Relaxed structures: I4/mmm ZrAl3(001) on Pm-3m BaSnO3(110)

3 cells of ZrAl3(001) on 2 of BaSnO3(110), with [010] along [001]; the film is strained by +3.2% and −2.7% in the plane and +0.1% along its normal. The learned potential PET-MAD placed the film on the substrate, for up to three pairs of terminations. DFT then relaxed up to 6 Å on each side of the interface, with the rest of the substrate held and the rest of the film rigid, and the same atoms of each slab alone.

The interface (36 Al, 14 Ba, 42 O, 14 Sn and 12 Zr atoms), relaxed in r2SCAN+rVV10:
118
Lattice="4.1233 0 0 0 11.6624 0 0 0 50.4" pbc="T T F"
O 2.063 4.471 7.027
O 2.063 10.302 7.027
Ba 0.001 5.684 8.035
Ba 0.001 11.515 8.035
O 0.001 2.621 8.179
O 0.001 8.452 8.179
Sn 2.063 2.974 8.276
Sn 2.063 8.805 8.276
O 2.062 1.304 9.474
O 2.062 7.136 9.474
O 2.058 4.23 9.847
O 2.058 10.061 9.847
O 4.123 0.017 11.106
Sn 2.061 5.826 11.11
O 4.123 5.848 11.106
Sn 2.061 11.657 11.11
Ba 4.121 2.889 11.157
Ba 4.121 8.72 11.157
O 2.062 1.458 12.579
O 2.062 4.373 12.579
O 2.062 7.289 12.579
O 2.062 10.205 12.579
Ba 0 0 14.037
O 0 2.916 14.037
Sn 2.062 2.916 14.037
Ba 0 5.831 14.037
O 0 8.747 14.037
Sn 2.062 8.747 14.037
O 2.062 1.458 15.495
O 2.062 4.373 15.495
O 2.062 7.289 15.495
O 2.062 10.205 15.495
O 0 0 16.952
Sn 2.062 0 16.952
Ba 0 2.916 16.952
O 0 5.831 16.952
Sn 2.062 5.831 16.952
Ba 0 8.747 16.952
O 2.062 1.458 18.41
O 2.062 4.373 18.41
O 2.062 7.289 18.41
O 2.062 10.205 18.41
Ba 0 0 19.868
O 0 2.916 19.868
Sn 2.062 2.916 19.868
Ba 0 5.831 19.868
O 0 8.747 19.868
Sn 2.062 8.747 19.868
O 2.062 1.458 21.326
O 2.062 4.373 21.326
O 2.062 7.289 21.326
O 2.062 10.205 21.326
Ba 0.011 2.931 22.749
O 0 0.044 22.783
Sn 2.061 0.018 22.751
O 0.013 5.795 22.802
Sn 2.075 5.823 22.793
Ba 0.01 8.746 22.767
O 2.061 1.486 24.276
O 2.094 4.332 24.336
O 2.077 7.242 24.318
O 2.061 10.282 24.25
O 0.03 8.743 25.453
Ba 4.092 11.612 25.487
Ba 0.019 5.94 25.554
Sn 2.088 8.819 25.792
Sn 2.119 2.925 25.894
O 0.013 3.39 26.324
O 1.838 4.732 27.357
O 1.685 11.524 27.629
Al 0.472 3.727 28.149
Al 2.261 1.556 28.406
Al 2.243 9.781 28.418
Al 2.261 5.951 28.589
Al 0.189 7.702 28.626
Al 0.268 11.554 28.788
Zr 0.182 1.96 30.499
Al 2.246 3.868 30.584
Zr 0.146 9.628 30.635
Zr 0.176 5.767 30.669
Al 2.221 7.715 30.687
Al 2.22 11.619 30.78
Al 2.216 1.92 32.702
Al 0.16 3.836 32.694
Al 2.225 5.769 32.736
Al 0.157 7.718 32.739
Al 2.211 9.669 32.742
Al 0.163 11.637 32.715
Zr 0.153 1.898 34.758
Zr 0.153 5.785 34.758
Zr 0.153 9.672 34.758
Al 2.215 3.842 34.868
Al 2.215 7.729 34.868
Al 2.215 11.617 34.868
Al 2.215 1.899 37.005
Al 0.153 3.842 37.027
Al 2.215 5.787 37.005
Al 0.153 7.729 37.027
Al 2.215 9.674 37.005
Al 0.153 11.617 37.027
Al 0.156 1.897 39.119
Al 0.156 5.785 39.119
Al 0.156 9.672 39.119
Zr 2.219 3.84 39.272
Zr 2.219 7.728 39.272
Zr 2.219 11.615 39.272
Al 2.216 1.898 41.287
Al 0.154 3.845 41.297
Al 2.216 5.786 41.287
Al 0.154 7.732 41.297
Al 2.216 9.673 41.287
Al 0.154 11.62 41.297
Zr 2.212 3.84 43.249
Zr 2.212 7.728 43.249
Zr 2.212 11.615 43.249
Al 0.149 1.9 43.427
Al 0.149 5.788 43.427
Al 0.149 9.675 43.427

The strained slab of I4/mmm ZrAl3(001) alone (36 Al and 12 Zr atoms), relaxed in r2SCAN+rVV10:
48
Lattice="4.1233 0 0 0 11.6624 0 0 0 28" pbc="T T F"
Al 0.21 0.022 6.585
Al 2.272 1.965 6.586
Al 0.21 3.909 6.586
Al 2.272 5.853 6.586
Al 0.211 7.797 6.586
Al 2.272 9.74 6.586
Al 2.272 0.022 8.692
Zr 0.211 1.966 8.69
Al 2.272 3.909 8.692
Zr 0.211 5.853 8.69
Al 2.272 7.797 8.692
Zr 0.211 9.74 8.69
Al 0.211 0.022 10.765
Al 2.272 1.966 10.777
Al 0.211 3.909 10.765
Al 2.272 5.853 10.777
Al 0.211 7.797 10.765
Al 2.272 9.741 10.777
Zr 0.211 1.966 12.797
Zr 0.211 5.853 12.797
Zr 0.211 9.741 12.797
Al 2.273 0.022 12.907
Al 2.273 3.91 12.907
Al 2.273 7.797 12.907
Al 2.273 1.967 15.044
Al 2.273 5.855 15.044
Al 2.273 9.742 15.044
Al 0.211 0.023 15.066
Al 0.211 3.91 15.066
Al 0.211 7.798 15.066
Al 0.214 1.965 17.158
Al 0.214 5.853 17.158
Al 0.214 9.74 17.158
Zr 2.276 0.021 17.311
Zr 2.276 3.908 17.311
Zr 2.276 7.796 17.311
Al 0.212 0.026 19.336
Al 2.274 1.966 19.326
Al 0.212 3.913 19.336
Al 2.274 5.854 19.326
Al 0.212 7.801 19.336
Al 2.274 9.741 19.326
Zr 2.27 0.021 21.288
Zr 2.27 3.909 21.288
Zr 2.27 7.796 21.288
Al 0.207 1.968 21.466
Al 0.207 5.856 21.466
Al 0.207 9.743 21.466

The interface (36 Al, 14 Ba, 42 O, 14 Sn and 12 Zr atoms), relaxed in r2SCAN+rVV10:
118
Lattice="4.1233 0 0 0 11.6624 0 0 0 50.4" pbc="T T F"
O 2.063 4.471 6.727
O 2.063 10.302 6.727
Ba 0.001 5.684 7.735
Ba 0.001 11.515 7.735
O 0.001 2.621 7.879
O 0.001 8.452 7.879
Sn 2.063 2.974 7.976
Sn 2.063 8.805 7.976
O 2.062 1.304 9.175
O 2.062 7.136 9.175
O 2.058 4.23 9.547
O 2.058 10.061 9.547
O 4.123 0.017 10.806
Sn 2.061 5.826 10.81
O 4.123 5.848 10.806
Sn 2.061 11.657 10.81
Ba 4.121 2.889 10.857
Ba 4.121 8.72 10.857
O 2.062 1.458 12.279
O 2.062 4.373 12.279
O 2.062 7.289 12.279
O 2.062 10.205 12.279
Ba 0 0 13.737
O 0 2.916 13.737
Sn 2.062 2.916 13.737
Ba 0 5.831 13.737
O 0 8.747 13.737
Sn 2.062 8.747 13.737
O 2.062 1.458 15.195
O 2.062 4.373 15.195
O 2.062 7.289 15.195
O 2.062 10.205 15.195
O 0 0 16.653
Sn 2.062 0 16.653
Ba 0 2.916 16.653
O 0 5.831 16.653
Sn 2.062 5.831 16.653
Ba 0 8.747 16.653
O 2.062 1.458 18.11
O 2.062 4.373 18.11
O 2.062 7.289 18.11
O 2.062 10.205 18.11
Ba 0 0 19.568
O 0 2.916 19.568
Sn 2.062 2.916 19.568
Ba 0 5.831 19.568
O 0 8.747 19.568
Sn 2.062 8.747 19.568
O 2.062 1.458 21.026
O 2.062 4.373 21.026
O 2.062 7.289 21.026
O 2.062 10.205 21.026
O 0 0.007 22.481
Sn 2.062 0.009 22.474
Ba 0 2.916 22.527
O 0 5.824 22.481
Sn 2.062 5.822 22.474
Ba 0 8.747 22.451
O 2.062 7.294 23.902
O 2.062 10.199 23.902
O 2.062 1.382 24.035
O 2.062 4.449 24.035
O 0 2.916 25.166
Ba 0 5.841 25.292
O 0 8.746 25.282
Sn 2.062 8.747 25.346
Ba 0 11.652 25.292
Sn 2.062 2.915 25.534
O 2.062 7.16 26.689
O 2.062 10.333 26.689
Zr 2.062 6.834 28.595
Zr 2.062 10.659 28.595
Zr 2.062 2.915 28.711
Al 0 0.981 28.861
Al 0 4.849 28.86
Al 0 8.746 29.052
Al 2.062 0.978 30.84
Al 2.062 4.852 30.84
Al 0 2.915 30.852
Al 0 6.796 30.896
Al 2.062 8.746 30.884
Al 0 10.697 30.896
Zr 2.062 2.915 32.92
Zr 2.062 6.789 32.941
Zr 2.062 10.703 32.941
Al 0 0.977 33.055
Al 0 4.853 33.055
Al 0 8.746 33.063
Al 2.062 0.971 35.191
Al 0 2.915 35.169
Al 2.062 4.858 35.191
Al 0 6.803 35.169
Al 2.062 8.746 35.191
Al 0 10.69 35.169
Al 2.061 2.915 37.326
Al 2.061 6.802 37.326
Al 2.061 10.69 37.326
Zr 4.122 0.971 37.436
Zr 4.122 4.858 37.436
Zr 4.122 8.746 37.436
Al 2.057 0.971 39.452
Al 4.119 2.914 39.458
Al 2.057 4.858 39.452
Al 4.119 6.802 39.458
Al 2.057 8.745 39.452
Al 4.119 10.689 39.458
Zr 4.118 0.971 41.487
Zr 4.118 4.858 41.487
Zr 4.118 8.746 41.487
Al 2.055 2.915 41.577
Al 2.055 6.803 41.577
Al 2.055 10.69 41.577
Al 2.056 0.97 43.682
Al 0 2.914 43.698
Al 2.056 4.857 43.682
Al 0 6.802 43.698
Al 2.056 8.745 43.682
Al 0 10.689 43.698

The strained slab of I4/mmm ZrAl3(001) alone (36 Al and 12 Zr atoms), relaxed in r2SCAN+rVV10:
48
Lattice="4.1233 0 0 0 11.6624 0 0 0 28" pbc="T T F"
Al 4.119 0.971 6.489
Al 4.119 4.858 6.489
Al 4.119 8.746 6.489
Zr 2.058 2.915 6.68
Zr 2.058 6.802 6.68
Zr 2.058 10.69 6.68
Al 2.057 0.971 8.647
Al 4.119 2.915 8.633
Al 2.057 4.858 8.647
Al 4.119 6.802 8.633
Al 2.058 8.746 8.647
Al 4.119 10.69 8.633
Zr 2.057 2.915 10.68
Zr 2.057 6.802 10.68
Zr 2.057 10.69 10.68
Al 4.119 0.971 10.815
Al 4.119 4.859 10.815
Al 4.119 8.746 10.815
Al 4.119 2.915 12.932
Al 4.119 6.803 12.932
Al 4.119 10.69 12.932
Al 2.058 0.971 12.954
Al 2.058 4.858 12.954
Al 2.058 8.746 12.954
Al 2.057 2.914 15.089
Al 2.057 6.802 15.089
Al 2.057 10.689 15.089
Zr 4.118 0.971 15.199
Zr 4.118 4.858 15.199
Zr 4.118 8.746 15.199
Al 2.053 0.97 17.215
Al 4.115 2.914 17.221
Al 2.053 4.858 17.215
Al 4.115 6.802 17.221
Al 2.053 8.745 17.215
Al 4.115 10.689 17.221
Zr 4.114 0.971 19.25
Zr 4.114 4.858 19.25
Zr 4.114 8.745 19.25
Al 2.051 2.915 19.34
Al 2.051 6.803 19.34
Al 2.051 10.69 19.34
Al 2.052 0.97 21.445
Al 2.052 4.857 21.445
Al 2.052 8.744 21.445
Al 4.119 2.914 21.461
Al 4.119 6.802 21.461
Al 4.119 10.689 21.461
